Relaxed structures: Ti3SiC2 on InGaP2(110)

The contact is strained to fit the semiconductor's face, in one or more orientations, and the learned potential PET-MAD chose the terminations. DFT then relaxed each cell, with the semiconductor's middle held.

A periodic cell with two interfaces (C66Ga25In23P50Si22Ti101), relaxed in r2SCAN:
287
Lattice="8.0041 0 0 0 11.4271 0 -2.8928 5.26 48.4338" pbc="T T T"
In 2.001 2.857 0
In 6.003 2.857 0
P 0 4.406 0
P 4.002 4.406 0
In 2.001 8.57 0
In 6.003 8.57 0
P 0 10.119 0
P 4.002 10.119 0
P 2.001 1.308 2.001
P 6.003 1.308 2.001
Ga 0 5.714 2.001
Ga 4.002 5.714 2.001
P 2.001 7.021 2.001
P 6.003 7.021 2.001
Ga 0 11.427 2.001
Ga 4.002 11.427 2.001
In 2.001 2.857 4.002
In 6.003 2.857 4.002
P 0 4.406 4.002
P 4.002 4.406 4.002
In 2.001 8.57 4.002
In 6.003 8.57 4.002
P 0 10.119 4.002
P 4.002 10.119 4.002
P 2.001 1.308 6.003
P 6.003 1.308 6.003
Ga 0 5.714 6.003
Ga 4.002 5.714 6.003
P 2.001 7.021 6.003
P 6.003 7.021 6.003
Ga 0 11.427 6.003
Ga 4.002 11.427 6.003
P 3.913 9.912 7.721
P 0.146 4.317 7.872
P 4.023 4.312 7.861
P -0.099 10.021 7.943
In 6.093 2.82 8.148
In 5.906 8.435 8.145
In 2.069 2.557 8.245
In 1.894 8.425 8.185
Ga 3.662 11.432 9.373
Ga 0.32 5.383 9.935
Ga 3.964 5.364 9.932
In -0.077 11.46 10.104
P 2.127 6.881 10.485
Ga 5.179 8.14 10.7
Ga 6.198 2.426 10.835
Ti 2.336 1.553 10.906
P 6.282 5.875 11.139
P 3.953 3.361 11.207
P 5.248 11.446 11.194
P 0.848 3.495 11.31
P -0.559 9.014 11.287
P 2.329 10.41 11.274
Ti 0.375 5.429 13.003
Ti 3.325 6.62 13.008
Ti 6.296 7.633 13.044
Ti 1.155 8.748 12.973
Ti 4.056 9.782 13.005
Ti 4.767 1.441 13.127
Ti 5.456 4.44 13.074
Ti 6.913 10.703 13.07
Ti -0.29 2.386 13.159
Ti 2.541 3.408 13.194
Ti 1.855 11.77 13.244
C 2.118 5.217 14.099
C 5.004 6.214 14.098
C -0.035 7.254 14.082
C 2.882 8.306 14.06
C 5.759 9.366 14.141
C -0.806 4.137 14.15
C 0.648 10.363 14.175
C 3.59 11.428 14.216
C 6.467 12.458 14.191
C 1.366 2.067 14.302
C 4.285 3.114 14.273
Ti 3.8 4.856 15.447
Ti 6.723 5.881 15.415
Ti 1.625 6.925 15.387
Ti 4.547 7.967 15.402
Ti -0.543 8.992 15.429
Ti 3.087 1.723 15.527
Ti 5.986 2.761 15.493
Ti 0.884 3.808 15.491
Ti 2.365 10.013 15.461
Ti 5.272 11.071 15.472
Ti 0.149 12.094 15.513
C 5.503 4.504 16.723
C 0.413 5.543 16.702
C 3.324 6.575 16.699
C 6.237 7.603 16.686
C 1.146 8.637 16.697
C 4.054 9.669 16.714
C 6.961 10.709 16.747
C -0.327 2.414 16.774
C 2.59 3.464 16.761
C 1.862 11.75 16.767
C 4.781 12.798 16.774
Ti -0.795 4.16 17.827
Ti 2.115 5.202 17.816
Ti 5.034 6.23 17.796
Ti -0.06 7.258 17.794
Ti 2.85 8.287 17.802
Ti 5.759 9.315 17.813
Ti 0.664 10.349 17.837
Ti 3.578 11.39 17.844
Ti 1.391 2.063 17.864
Ti 4.302 3.118 17.856
Ti 6.485 12.447 17.866
Si 6.05 2.803 19.85
Si 0.936 3.838 19.846
Si 3.865 4.89 19.84
Si 6.767 5.911 19.835
Si 1.654 6.938 19.834
Si 4.567 7.948 19.837
Si -0.527 8.959 19.841
Si 2.403 9.993 19.843
Si 5.3 11.023 19.848
Si 3.138 13.139 19.849
Si 0.232 12.088 19.854
Ti 6.482 12.448 21.848
Ti 4.3 3.108 21.852
Ti -0.795 4.148 21.862
Ti 2.116 5.186 21.861
Ti 5.03 6.224 21.868
Ti -0.066 7.258 21.87
Ti 2.844 8.293 21.869
Ti 5.753 9.325 21.866
Ti 0.659 10.362 21.86
Ti 3.571 11.404 21.863
Ti 1.389 13.492 21.853
C 2.592 3.453 22.949
C 1.863 11.76 22.949
C 4.775 12.8 22.945
C -0.32 13.838 22.947
C 5.501 4.492 22.956
C 0.411 5.53 22.96
C 3.321 6.568 22.961
C 6.231 7.605 22.966
C 1.137 8.643 22.963
C 4.048 9.681 22.962
C -1.048 10.721 22.953
Ti 5.989 2.76 24.23
Ti 0.896 3.799 24.232
Ti 3.805 4.838 24.235
Ti -1.289 5.878 24.238
Ti 1.622 6.915 24.24
Ti 4.534 7.954 24.244
Ti -0.561 8.994 24.241
Ti 2.351 10.033 24.24
Ti 5.262 11.071 24.236
Ti 0.167 12.11 24.232
Ti 3.079 13.15 24.231
C 4.291 3.111 25.51
C -0.802 4.147 25.512
C 2.109 5.185 25.512
C 5.019 6.225 25.519
C -0.076 7.264 25.52
C 2.837 8.303 25.519
C 5.747 9.342 25.523
C 0.654 10.382 25.518
C 3.565 11.421 25.514
C 6.476 12.46 25.512
C 1.382 13.499 25.512
Ti 2.585 3.462 26.61
Ti 5.495 4.497 26.606
Ti 0.403 5.534 26.607
Ti 3.309 6.57 26.613
Ti 6.221 7.611 26.619
Ti 1.13 8.652 26.611
Ti 4.04 9.694 26.617
Ti -1.054 10.733 26.614
Ti 1.859 11.773 26.612
Ti 4.769 12.814 26.605
Ti -0.324 13.849 26.605
Si 0.838 3.808 28.631
Si 3.768 4.823 28.632
Si -1.324 5.855 28.631
Si 1.566 6.903 28.631
Si 4.456 7.937 28.627
Si -0.597 8.983 28.627
Si 2.297 10.03 28.624
Si 5.21 11.091 28.621
Si 0.118 12.117 28.624
Si 3.042 13.152 28.625
Si 5.951 14.195 28.628
Ti -1.79 7.607 30.636
Ti 1.123 8.649 30.639
Ti 4.037 9.691 30.624
Ti -1.057 10.733 30.624
Ti 1.859 11.78 30.625
Ti 4.775 12.817 30.639
Ti -0.322 13.854 30.643
Ti 2.584 3.462 30.65
Ti 5.495 4.498 30.654
Ti 0.395 5.533 30.66
Ti 3.304 6.569 30.651
C 2.105 5.183 31.75
C 5.016 6.22 31.746
C -0.084 7.258 31.741
C 2.831 8.299 31.726
C 5.744 9.338 31.723
C 0.649 10.385 31.723
C 3.568 11.426 31.724
C -1.525 12.464 31.733
C 1.385 13.504 31.739
C 4.293 14.538 31.749
C -0.801 4.148 31.759
Ti 0.892 3.801 33.034
Ti 3.813 4.838 33.03
Ti -1.3 5.868 33.043
Ti 1.599 6.911 33.028
Ti 4.53 7.942 33.005
Ti -0.574 8.994 33.004
Ti 2.347 10.047 32.973
Ti 5.268 11.062 32.999
Ti 0.171 12.107 32.996
Ti 3.094 13.159 33.004
Ti 6 14.185 33.024
C 5.509 4.471 34.337
C 0.394 5.517 34.331
C 3.304 6.554 34.297
C -1.786 7.594 34.309
C 1.086 8.662 34.259
C 4.04 9.687 34.253
C -1.046 10.722 34.291
C 1.883 11.786 34.268
C 4.802 12.802 34.304
C -0.299 13.817 34.312
C 2.606 14.885 34.329
Ti 2.796 8.341 35.289
Ti 3.579 11.411 35.33
Ti 2.131 5.183 35.394
Ti -0.112 7.251 35.427
Ti 5.753 9.301 35.38
Ti 0.688 10.383 35.374
Ti -1.506 12.43 35.378
Ti 1.399 13.474 35.368
Ti 4.336 14.527 35.398
Ti -0.799 4.134 35.458
Ti 4.999 6.204 35.463
P 4.215 7.993 37.059
P -0.433 9.143 37.138
P -1.167 5.734 37.243
P 2.581 10.179 37.173
P 3.604 4.595 37.276
P 0.163 12.55 37.332
P -1.661 13.88 37.461
In 3.405 13.076 37.713
Ga 0.938 15.485 37.692
Ga 5.067 10.469 37.788
In 1.58 7.061 37.9
Ti -1.915 7.729 38.212
Ga 0.767 10.641 38.579
Ga 4.879 5.573 39.056
P 5.188 9.663 40.135
In 3.246 7.864 40.161
P 1.075 15.373 40.176
In 2.997 13.686 40.348
In -0.959 13.941 40.432
In -0.598 8.029 40.484
P 1.288 9.659 40.593
P 4.966 15.282 40.626
Ga 1.109 5.26 42.431
Ga 5.111 5.26 42.431
P -0.892 6.568 42.431
P 3.11 6.568 42.431
Ga 1.109 10.974 42.431
Ga 5.111 10.974 42.431
P -0.892 12.281 42.431
P 3.11 12.281 42.431
In -0.892 8.117 44.432
In 3.11 8.117 44.432
P 1.109 9.666 44.432
P 5.111 9.666 44.432
In -0.892 13.83 44.432
In 3.11 13.83 44.432
P 1.109 15.379 44.432
P 5.111 15.379 44.432
Ga 1.109 5.26 46.433
Ga 5.111 5.26 46.433
P -0.892 6.568 46.433
P 3.11 6.568 46.433
Ga 1.109 10.974 46.433
Ga 5.111 10.974 46.433
P -0.892 12.281 46.433
P 3.11 12.281 46.433
